Relaxed structures from a DFT study of a Ga dangling bond (backed by two As and one O) near the interface of Al2O3 on Ga-terminated GaAs(001)

They can include metastable forms and reference structures, such as a clean host or a free molecule. Learned potentials proposed many of the starting structures, and made any amorphous part.

A reaction's end (Al56As48Ga56H2O95, charge +1, net moment 1 μB), relaxed in r2SCAN:
257
Lattice="11.3358 0 0 0 11.3358 0 -0.0466 0.1965 31.2178" pbc="T T T"
Ga 2.578 8.808 0.215
Ga 0.129 11.304 0.172
Ga 8.158 2.731 0.259
O 1.699 4.078 0.259
Ga 5.732 5.433 0.285
Ga 5.261 0.478 0.488
Ga 2.836 2.898 0.988
H 8.948 9.39 1.281
As 9.802 4.29 1.375
As 1.244 7.162 1.462
As 6.962 7.202 1.522
As 4.081 10.07 1.689
As 1.288 1.336 1.91
As 6.959 1.463 1.881
As 10.056 10.263 1.939
As 4.341 4.436 1.966
Ga 8.478 5.726 2.931
Ga 11.209 2.995 3.004
Ga 2.68 5.862 3.043
Ga 5.565 8.661 3.032
Ga 0.015 8.516 3.117
Ga 2.778 0.023 3.293
Ga 8.422 0.147 3.317
Ga 5.697 2.973 3.337
As 1.325 4.367 4.457
As 9.837 7.137 4.454
As 4.154 7.241 4.471
As 4.192 1.523 4.612
As 9.859 1.632 4.573
As 7.124 4.449 4.574
As 1.341 9.949 4.617
As 6.992 9.971 4.554
Ga 11.261 0.12 5.948
Ga 5.587 5.82 5.91
Ga 11.266 5.763 5.923
Ga 8.439 8.548 5.938
Ga 5.609 0.096 6.005
Ga 2.734 2.962 5.952
Ga 8.464 3.001 6.024
Ga 2.795 8.592 6.011
As 4.188 4.381 7.327
As 9.848 10.011 7.329
As 1.343 1.52 7.371
As 7.034 1.543 7.374
As 9.883 4.386 7.409
As 1.346 7.171 7.365
As 7.003 7.182 7.374
As 4.193 10.022 7.406
Ga 2.763 0.102 8.807
Ga 8.454 0.099 8.765
Ga 11.266 2.928 8.804
Ga 5.588 2.954 8.778
Ga 2.783 5.777 8.776
Ga 8.425 5.77 8.807
Ga 5.612 8.61 8.814
Ga 11.274 8.617 8.782
As 4.193 1.52 10.191
As 9.852 1.493 10.21
As 7.009 4.346 10.218
As 1.369 4.351 10.159
As 4.174 7.204 10.21
As 9.839 7.207 10.187
As 1.355 10.016 10.23
As 7.048 10.036 10.18
Ga 5.634 0.1 11.598
Ga 2.748 2.929 11.579
Ga 8.401 2.875 11.632
Ga 5.602 5.801 11.624
Ga 11.293 5.781 11.551
Ga 8.434 8.622 11.622
Ga 11.281 0.106 11.659
Ga 2.771 8.602 11.685
As 9.893 4.325 12.915
As 1.374 1.545 13.049
As 4.145 4.355 12.953
As 1.324 7.137 13.049
As 6.983 7.264 13.042
As 4.254 10.045 13.04
As 6.99 1.467 13.101
As 9.874 9.988 13.055
Ga 8.484 5.768 14.236
Ga 2.88 0.17 14.431
Ga 5.485 2.954 14.4
Ga 11.271 2.993 14.436
Ga 2.771 5.707 14.445
Ga 11.305 8.596 14.499
Ga 8.429 11.323 14.499
Ga 5.543 8.616 14.597
As 6.991 4.448 15.566
As 9.868 1.499 15.795
As 9.833 7.047 15.813
As 1.581 9.974 15.771
As 1.356 4.317 15.949
As 4.001 7.191 15.891
As 4.118 1.648 15.981
As 7.084 9.957 16.083
Ga 8.215 2.898 16.88
Ga 0.219 0.196 16.963
Ga 5.62 5.817 17.036
Ga 5.808 0.397 17.216
Ga 0.16 5.98 17.313
Ga 8.209 8.02 17.336
Ga 2.379 2.719 17.591
Ga 2.648 8.576 17.672
O 6.987 1.782 17.876
O 6.669 7.155 17.941
O 0.903 7.681 17.889
H 5.034 4.749 18.03
O 1.288 1.238 18.177
O 8.7 3.698 18.445
O 11.162 10.412 18.416
O 4.315 8.389 18.64
O 4.785 11.224 18.683
Al 11.106 8.705 18.799
O 11.252 5.087 18.915
O 9.43 8.006 18.851
O 2.827 3.88 18.987
O 2.313 9.977 19.206
Al 7.543 2.432 19.489
Al 5.825 7.617 19.529
Al 1.117 11.291 19.542
Al 10.028 3.874 19.664
Al 4.012 9.747 19.778
Al 5.212 0.782 20.1
O 6.388 3.775 20.074
Al 4.39 4.038 20.066
Al 1.387 4.747 20.106
O 4.931 6.06 20.213
O 6.924 0.749 20.309
O 9.132 2.306 20.301
O 0.34 3.166 20.333
O 1.887 6.595 20.262
O 7.349 6.909 20.392
O 6.074 9.301 20.436
Al 8.889 7.684 20.571
O -0.016 8.596 20.578
O 4.356 2.225 20.685
Al 7.235 5.198 20.794
O 10.901 11.28 20.766
O 9.05 4.91 20.853
O 1.86 0.879 20.99
Al 3.471 6.692 21.02
O 8.741 9.362 21.111
O 3.822 8.446 21.16
Al 7.337 10.497 21.192
O 4.284 11.009 21.181
Al 9.741 1.125 21.343
O 3.087 4.651 21.255
Al 0.584 7.071 21.392
O 0.324 5.288 21.648
Al 10.409 9.799 21.581
Al 0.902 2.206 21.651
Al 3.39 1.181 21.814
O 9.898 7.131 22.042
O 8.574 0.241 22.223
Al 5.021 9.278 22.229
Al 10.003 5.256 22.38
O 6.764 5.204 22.515
O 10.775 1.841 22.612
O 2.17 2.735 22.803
O 6.475 10.326 22.837
O 3.55 6.541 22.898
Al 2.979 4.476 23.009
O 1.061 7.682 23.004
O 6.037 7.869 23.022
O 6.683 2.102 23.249
O 9.031 3.85 23.31
Al 5.394 6.182 23.304
O 10.75 9.683 23.321
O 3.989 0.847 23.457
Al 7.24 3.789 23.488
O 4.629 4.357 23.6
O 3.732 9.401 23.601
Al 7.661 0.345 23.745
Al 10.662 7.614 23.807
Al 2.662 7.91 23.77
Al 9.847 2.448 23.993
O 10.645 5.819 24.021
Al 7.136 8.863 24.066
O 1.496 0.686 24.27
Al 5.34 1.623 24.259
O 2.034 4.431 24.546
Al 0.384 10.669 24.459
Al 3.084 10.889 24.452
Al 1.546 2.561 24.596
O 8.243 10.189 24.567
O 8.777 7.803 24.665
O 8.761 1.395 24.841
O 11.166 3.069 24.957
O 1.762 9.693 25.014
O 6.813 4.192 25.142
O 5.299 6.271 25.064
O 6.419 0.497 25.206
Al 4.998 4.446 25.383
Al 10.878 4.789 25.384
O 4.681 2.642 25.511
O 2.334 7.176 25.455
Al 9.487 9.377 25.481
O 11.023 8.162 25.56
O 6.114 8.949 25.611
O 10.612 10.777 25.816
O 3.983 11.383 25.944
Al 2.251 5.454 25.994
Al 1.341 8.454 26.211
O 9.395 5.104 26.321
Al 5.859 7.325 26.322
Al 7.784 1.154 26.408
O 2.032 2.291 26.369
Al 5.642 10.515 26.355
Al 8.975 7.078 26.461
Al 3.709 1.723 26.597
O 3.756 4.859 26.647
Al 7.603 4.56 26.683
O 0.636 5.214 26.731
O 7.35 6.493 26.798
O 7.929 2.778 27.053
O 8.885 8.895 27.079
Al 10.535 11.083 27.538
O 4.621 7.219 27.577
O 6.658 11.502 27.613
O 2.093 9.003 27.745
O 9.059 0.657 27.807
Al 0.872 2.298 27.762
O 6.071 4.522 27.799
O 4.841 9.827 27.848
O 0.682 0.558 28.045
O 10.684 3.153 27.989
O 9.979 6.897 27.953
Al 10.429 5.156 28.078
O 4.356 1.687 28.216
Al 4.535 5.522 28.246
Al 9.026 2.657 28.436
Al 3.757 8.528 28.379
O 11.009 9.695 28.501
Al 9.695 8.514 28.702
Al 4.849 11.32 28.749
O 8.666 4.507 28.78
Al 1.44 10.345 28.89
O 1.86 2.831 29.121
O 3.124 5.318 29.194
Al 7.684 11.459 29.198
Al 6.984 4.86 29.28
O 3.032 11.286 29.276
Al 3.143 1.715 29.528
O 0.135 5.356 29.564
O 5.751 6.073 29.72
O 8.361 9.798 29.683
Al 1.738 4.563 29.799
O 8.331 1.823 29.891
O 3.527 8.454 30.062
O 6.012 11.459 30.085
O 9.725 7.681 30.426
O 1.169 10.12 30.673
O 6.87 4.178 30.899
O 3.921 1.968 31.067
Ga 10.86 6.223 31.128
Ga 8.281 8.609 31.118

A reaction's end (Al56As48Ga56H2O95, charge +1, net moment 1 μB), relaxed in HSE06:
257
Lattice="11.3358 0 0 0 11.3358 0 -0.0466 0.1965 31.2178" pbc="T T T"
Ga 8.667 8.698 0.144
Ga 8.16 2.746 0.242
O 1.731 4.087 0.241
Ga 2.569 8.824 0.218
Ga 5.798 5.503 0.309
Ga 0.133 11.254 0.307
Ga 5.262 0.472 0.475
Ga 2.861 2.904 0.968
As 9.813 4.293 1.374
As 1.254 7.152 1.462
As 7.066 7.268 1.477
As 4.099 10.055 1.698
As 9.894 10.054 1.734
As 1.336 1.334 1.913
As 6.961 1.464 1.866
As 4.37 4.444 1.945
Ga 8.46 5.742 2.901
Ga 11.218 2.971 2.976
Ga 2.69 5.846 3.019
Ga 11.296 8.531 3.042
Ga 5.61 8.605 2.988
Ga 8.448 0.045 3.182
Ga 5.701 2.969 3.32
Ga 2.787 11.347 3.291
As 1.328 4.351 4.439
As 9.848 7.123 4.437
As 9.847 1.564 4.495
As 4.162 7.227 4.45
As 6.998 9.958 4.521
As 4.205 1.51 4.607
As 7.138 4.436 4.559
As 1.322 9.921 4.576
Ga 11.259 0.101 5.9
Ga 2.736 2.95 5.927
Ga 5.592 5.805 5.882
Ga 11.27 5.75 5.896
Ga 8.445 8.536 5.9
Ga 5.628 0.076 5.975
Ga 8.476 2.953 5.964
Ga 2.788 8.575 5.969
As 1.34 1.501 7.343
As 4.193 4.368 7.312
As 1.352 7.155 7.348
As 9.853 9.998 7.308
As 7.046 1.524 7.356
As 9.885 4.351 7.372
As 7.009 7.171 7.351
As 4.193 10.005 7.375
Ga 8.464 0.084 8.748
Ga 2.767 0.089 8.779
Ga 5.598 2.943 8.754
Ga 11.27 2.911 8.781
Ga 8.43 5.748 8.772
Ga 2.789 5.764 8.761
Ga 5.613 8.597 8.789
Ga 11.279 8.605 8.759
As 1.372 4.335 10.144
As 4.199 1.509 10.17
As 9.859 1.481 10.2
As 7.018 4.333 10.204
As 4.18 7.193 10.199
As 9.844 7.188 10.163
As 1.36 10.005 10.214
As 7.051 10.023 10.165
Ga 11.298 5.77 11.54
Ga 5.64 0.097 11.587
Ga 2.755 2.916 11.573
Ga 8.408 2.866 11.631
Ga 5.612 5.792 11.619
Ga 8.441 8.606 11.607
Ga 11.291 0.095 11.655
Ga 2.776 8.594 11.679
As 4.152 4.348 12.948
As 9.903 4.316 12.914
As 1.382 1.534 13.049
As 1.328 7.127 13.04
As 6.992 7.255 13.036
As 4.26 10.041 13.028
As 9.88 9.976 13.046
As 6.996 1.462 13.098
Ga 8.496 5.761 14.251
Ga 2.893 0.161 14.448
Ga 5.487 2.949 14.415
Ga 11.286 2.993 14.446
Ga 2.781 5.709 14.456
Ga 11.305 8.584 14.506
Ga 8.436 11.314 14.502
Ga 5.553 8.62 14.593
As 6.992 4.449 15.574
As 9.879 1.494 15.79
As 9.836 7.048 15.829
As 1.585 9.957 15.775
As 4.006 7.216 15.881
As 4.12 1.648 15.995
As 1.365 4.32 15.961
As 7.088 9.957 16.082
Ga 8.227 2.896 16.901
Ga 0.229 0.195 16.986
Ga 5.617 5.836 17.051
Ga 5.824 0.404 17.241
Ga 0.166 5.984 17.34
Ga 8.199 8.023 17.357
Ga 2.38 2.723 17.625
Ga 2.626 8.611 17.742
O 7.006 1.78 17.884
O 0.895 7.693 17.911
H 5.009 4.761 18.02
O 6.655 7.17 17.955
O 1.297 1.232 18.187
O 11.177 10.409 18.43
O 8.711 3.695 18.458
O 4.306 8.398 18.64
O 4.797 11.242 18.697
Al 11.089 8.707 18.822
O 11.255 5.081 18.925
O 9.415 8.013 18.862
O 2.833 3.886 19.006
O 2.332 9.986 19.221
Al 7.544 2.436 19.506
Al 5.804 7.616 19.555
Al 1.12 11.29 19.569
Al 10.027 3.877 19.69
Al 4.048 9.754 19.801
Al 5.207 0.796 20.124
O 6.382 3.78 20.073
Al 4.378 4.048 20.098
Al 1.375 4.757 20.141
O 4.908 6.049 20.217
O 6.919 0.761 20.317
O 9.134 2.306 20.309
O 1.878 6.602 20.292
O 0.341 3.172 20.351
O 7.332 6.907 20.4
O 6.066 9.314 20.424
Al 8.87 7.689 20.588
O -0.028 8.598 20.591
O 4.348 2.236 20.703
Al 7.225 5.196 20.811
O 10.896 11.277 20.776
O 9.037 4.916 20.86
O 1.854 0.886 21.001
Al 3.462 6.69 21.051
O 8.73 9.369 21.106
O 3.853 8.438 21.158
Al 7.326 10.503 21.206
O 4.277 11.022 21.186
O 3.07 4.655 21.282
Al 9.736 1.124 21.355
Al 0.566 7.075 21.416
O 0.294 5.297 21.647
Al 10.393 9.8 21.598
Al 0.894 2.208 21.671
Al 3.381 1.189 21.832
O 9.881 7.139 22.048
O 8.564 0.239 22.224
Al 5.022 9.263 22.264
Al 9.982 5.265 22.395
O 6.749 5.2 22.523
O 10.764 1.847 22.617
O 2.166 2.731 22.817
O 6.469 10.322 22.839
O 3.544 6.556 22.917
Al 2.98 4.475 23.039
O 1.048 7.683 23.018
O 6.042 7.868 23.04
O 6.671 2.106 23.267
O 9.016 3.854 23.311
Al 5.387 6.182 23.334
O 10.747 9.684 23.327
O 3.986 0.847 23.462
Al 7.225 3.792 23.51
O 4.627 4.378 23.623
O 3.72 9.4 23.601
Al 7.66 0.343 23.758
Al 10.649 7.621 23.83
Al 2.641 7.918 23.8
Al 9.836 2.457 24
O 10.63 5.825 24.022
Al 7.141 8.853 24.096
O 1.488 0.678 24.274
Al 5.336 1.611 24.281
Al 0.379 10.658 24.476
Al 3.078 10.891 24.457
Al 1.533 2.562 24.612
O 2.021 4.432 24.555
O 8.245 10.185 24.566
O 8.774 7.809 24.684
O 8.76 1.391 24.836
O 11.155 3.082 24.952
O 1.764 9.681 25.011
O 5.302 6.282 25.084
O 6.423 0.491 25.21
O 6.815 4.21 25.156
Al 5.008 4.453 25.413
Al 10.87 4.801 25.391
O 4.676 2.645 25.515
O 2.317 7.178 25.469
Al 9.481 9.379 25.503
O 11.019 8.171 25.569
O 6.115 8.95 25.625
O 10.607 10.773 25.826
O 3.99 11.391 25.933
Al 2.24 5.455 26.01
Al 1.331 8.46 26.23
O 9.393 5.128 26.325
Al 5.856 7.329 26.346
Al 7.79 1.148 26.415
O 2.023 2.292 26.371
Al 5.649 10.519 26.369
Al 8.963 7.093 26.499
Al 3.701 1.724 26.597
O 3.749 4.865 26.64
Al 7.606 4.568 26.709
O 0.623 5.226 26.729
O 7.342 6.501 26.819
O 7.92 2.777 27.033
O 8.878 8.904 27.096
O 4.61 7.234 27.583
Al 10.534 11.081 27.554
O 6.677 11.491 27.609
O 2.085 9.015 27.749
O 9.07 0.679 27.797
Al 0.858 2.293 27.77
O 6.043 4.527 27.784
O 4.83 9.836 27.844
O 0.692 0.551 28.021
O 10.673 3.158 27.985
O 9.95 6.91 27.988
Al 10.405 5.168 28.081
O 4.347 1.676 28.211
Al 4.503 5.537 28.252
Al 9.012 2.655 28.418
Al 3.743 8.539 28.385
O 11.009 9.695 28.507
O 8.621 4.511 28.729
Al 9.662 8.54 28.754
Al 4.835 11.316 28.759
Al 1.424 10.352 28.907
O 1.857 2.83 29.115
O 3.038 5.366 29.116
Al 7.694 11.455 29.205
Al 6.947 4.861 29.27
O 3.025 11.288 29.28
Al 3.134 1.711 29.522
O 0.099 5.338 29.572
O 5.685 6.033 29.72
O 8.423 9.843 29.709
Al 1.713 4.568 29.783
O 8.292 1.849 29.87
O 3.51 8.476 30.061
O 6.01 11.453 30.076
H 10.764 0.969 30.403
O 9.783 7.722 30.46
O 1.177 10.15 30.695
O 6.911 4.233 30.909
O 3.929 1.963 31.049
Ga 10.857 6.256 31.118

A reaction's end (Al56As48Ga56H2O95, charge +1, net moment 1 μB), relaxed in HSE06:
257
Lattice="11.3358 0 0 0 11.3358 0 -0.0466 0.1965 31.2178" pbc="T T T"
Ga 11.186 10.933 0.038
Ga 8.623 8.659 0.136
Ga 8.161 2.755 0.24
O 1.709 4.042 0.225
Ga 2.595 8.756 0.201
Ga 5.822 5.531 0.281
Ga 5.26 0.478 0.469
H 0.857 1.08 0.75
Ga 2.957 3.005 0.968
As 9.791 4.321 1.368
As 1.257 7.132 1.46
As 7.056 7.274 1.487
As 4.107 10.033 1.656
As 9.819 9.992 1.8
As 6.946 1.486 1.857
As 4.425 4.527 1.963
As 1.452 1.546 2.121
Ga 8.447 5.756 2.923
Ga 5.606 8.616 3.008
Ga 11.143 3.091 3.053
Ga 2.697 5.866 3.053
Ga 11.325 8.499 3.069
Ga 8.407 0.095 3.213
Ga 5.696 2.982 3.333
Ga 2.83 11.262 3.3
As 9.834 1.586 4.514
As 1.329 4.394 4.482
As 9.838 7.129 4.454
As 4.161 7.248 4.473
As 6.987 9.972 4.535
As 4.185 1.515 4.597
As 7.13 4.446 4.574
As 1.309 9.923 4.59
Ga 11.252 0.117 5.923
Ga 5.588 5.815 5.907
Ga 11.263 5.779 5.944
Ga 8.437 8.551 5.922
Ga 5.612 0.093 5.995
Ga 2.727 2.952 5.954
Ga 8.462 2.969 5.997
Ga 2.783 8.588 6
As 4.186 4.374 7.322
As 9.847 10.011 7.319
As 1.332 1.509 7.362
As 7.031 1.536 7.372
As 9.877 4.363 7.392
As 1.346 7.178 7.378
As 7.003 7.183 7.366
As 4.185 10.021 7.393
Ga 2.759 0.097 8.802
Ga 8.453 0.093 8.762
Ga 11.261 2.921 8.802
Ga 5.586 2.951 8.776
Ga 2.783 5.771 8.778
Ga 8.422 5.758 8.792
Ga 5.606 8.606 8.805
Ga 11.27 8.623 8.785
As 4.188 1.517 10.188
As 9.849 1.488 10.211
As 1.365 4.344 10.158
As 7.007 4.343 10.217
As 4.174 7.2 10.21
As 9.835 7.199 10.178
As 1.353 10.016 10.233
As 7.043 10.031 10.177
Ga 11.291 5.779 11.549
Ga 5.631 0.098 11.597
Ga 2.746 2.925 11.582
Ga 8.397 2.873 11.634
Ga 5.603 5.799 11.627
Ga 8.43 8.613 11.618
Ga 11.28 0.106 11.662
Ga 2.768 8.598 11.686
As 9.891 4.322 12.918
As 4.144 4.355 12.957
As 6.981 7.261 13.049
As 4.251 10.043 13.039
As 1.373 1.542 13.057
As 6.987 1.466 13.103
As 1.321 7.133 13.051
As 9.872 9.982 13.052
Ga 8.484 5.765 14.245
Ga 2.88 0.166 14.439
Ga 5.482 2.953 14.409
Ga 11.271 2.995 14.441
Ga 2.771 5.708 14.452
Ga 11.301 8.593 14.503
Ga 8.428 11.32 14.495
Ga 5.54 8.618 14.598
As 6.989 4.447 15.579
As 9.867 1.496 15.794
As 9.832 7.048 15.823
As 1.577 9.968 15.779
As 3.996 7.202 15.898
As 4.116 1.646 15.991
As 1.356 4.318 15.956
As 7.083 9.958 16.079
Ga 8.215 2.89 16.893
Ga 0.219 0.197 16.972
Ga 5.616 5.828 17.046
Ga 5.814 0.397 17.228
Ga 0.159 5.981 17.325
Ga 8.202 8.027 17.341
Ga 2.379 2.719 17.601
Ga 2.641 8.583 17.689
O 6.992 1.776 17.889
O 6.661 7.169 17.949
O 0.898 7.684 17.901
H 5.024 4.757 18.041
O 1.291 1.235 18.18
O 11.168 10.414 18.428
O 8.703 3.683 18.46
O 4.309 8.387 18.651
O 4.797 11.218 18.693
Al 11.1 8.708 18.805
O 11.251 5.077 18.919
O 9.423 8.018 18.853
O 2.827 3.877 18.997
O 2.32 9.978 19.21
Al 7.547 2.434 19.498
Al 5.817 7.616 19.54
Al 1.122 11.288 19.546
Al 10.025 3.873 19.68
Al 4.018 9.744 19.789
Al 5.216 0.776 20.108
O 6.383 3.774 20.076
Al 4.385 4.033 20.073
Al 1.379 4.746 20.115
O 4.932 6.056 20.223
O 6.926 0.745 20.32
O 9.13 2.305 20.317
O 0.338 3.167 20.345
O 1.887 6.588 20.275
O 7.347 6.909 20.393
O 6.068 9.299 20.453
Al 8.884 7.689 20.572
O -0.024 8.59 20.581
O 4.356 2.219 20.685
Al 7.225 5.199 20.797
O 10.903 11.275 20.778
O 9.04 4.913 20.857
O 1.859 0.88 20.991
Al 3.472 6.685 21.028
O 8.737 9.366 21.108
O 3.825 8.438 21.166
Al 7.334 10.497 21.204
O 4.282 11.009 21.184
O 3.089 4.647 21.264
Al 9.74 1.119 21.35
Al 0.58 7.069 21.396
O 0.306 5.293 21.642
Al 10.404 9.793 21.585
Al 0.898 2.2 21.655
Al 3.389 1.178 21.812
O 9.889 7.138 22.045
O 8.573 0.236 22.229
Al 5.028 9.266 22.233
Al 9.992 5.265 22.38
O 6.758 5.2 22.517
O 10.772 1.84 22.616
O 2.166 2.731 22.805
O 6.478 10.321 22.846
O 3.554 6.54 22.903
Al 2.986 4.468 23.016
O 1.06 7.682 23.002
O 6.041 7.868 23.034
O 6.683 2.102 23.261
O 9.026 3.855 23.312
Al 5.395 6.179 23.311
O 10.746 9.675 23.324
O 3.988 0.85 23.454
Al 7.235 3.79 23.494
O 4.631 4.361 23.61
O 3.732 9.399 23.597
Al 7.663 0.345 23.752
Al 10.66 7.619 23.807
Al 2.662 7.911 23.762
Al 9.842 2.454 23.991
O 10.638 5.825 24.016
Al 7.135 8.866 24.077
O 1.493 0.677 24.262
Al 5.339 1.619 24.264
Al 3.085 10.889 24.442
O 2.03 4.425 24.541
Al 0.384 10.659 24.456
Al 1.538 2.557 24.589
O 8.243 10.19 24.575
O 8.778 7.81 24.679
O 8.763 1.395 24.839
O 11.162 3.075 24.951
O 1.766 9.689 25.002
O 6.817 4.197 25.145
O 5.308 6.27 25.067
O 6.423 0.498 25.21
Al 5.007 4.448 25.391
Al 10.879 4.796 25.377
O 2.332 7.174 25.443
O 4.682 2.642 25.512
Al 9.488 9.376 25.483
O 11.025 8.162 25.56
O 6.118 8.949 25.617
O 10.617 10.771 25.814
O 3.989 11.385 25.93
Al 2.25 5.453 25.983
Al 1.344 8.45 26.195
O 9.403 5.119 26.321
Al 5.865 7.322 26.322
Al 7.786 1.155 26.405
O 2.026 2.28 26.359
Al 5.649 10.518 26.351
Al 8.976 7.092 26.477
Al 3.704 1.72 26.586
O 3.753 4.864 26.635
Al 7.61 4.567 26.686
O 0.635 5.224 26.719
O 7.354 6.497 26.803
O 7.924 2.779 27.042
O 8.893 8.909 27.09
Al 10.526 11.073 27.534
O 4.618 7.223 27.563
O 6.666 11.5 27.612
Al 0.863 2.29 27.747
O 2.097 9.004 27.723
O 9.064 0.669 27.795
O 6.061 4.527 27.782
O 4.84 9.835 27.838
O 0.675 0.552 28.041
O 10.682 3.154 27.979
O 9.958 6.907 27.977
Al 10.419 5.167 28.066
O 4.343 1.679 28.207
Al 4.524 5.528 28.239
Al 9.023 2.664 28.417
Al 3.762 8.531 28.361
O 11.007 9.702 28.513
O 8.65 4.511 28.745
Al 9.669 8.53 28.736
Al 4.858 11.325 28.737
Al 1.455 10.337 28.859
O 1.851 2.816 29.103
O 3.1 5.313 29.16
Al 7.702 11.461 29.197
Al 6.973 4.876 29.256
O 3.031 11.278 29.271
Al 3.13 1.705 29.516
O 0.122 5.346 29.556
O 5.732 6.069 29.699
O 8.435 9.855 29.723
Al 1.725 4.552 29.771
O 8.351 1.837 29.886
O 3.532 8.438 30.037
O 6.016 11.473 30.071
O 9.785 7.726 30.452
O 1.183 10.058 30.638
O 6.907 4.23 30.889
O 3.895 1.955 31.063
Ga 10.863 6.252 31.103
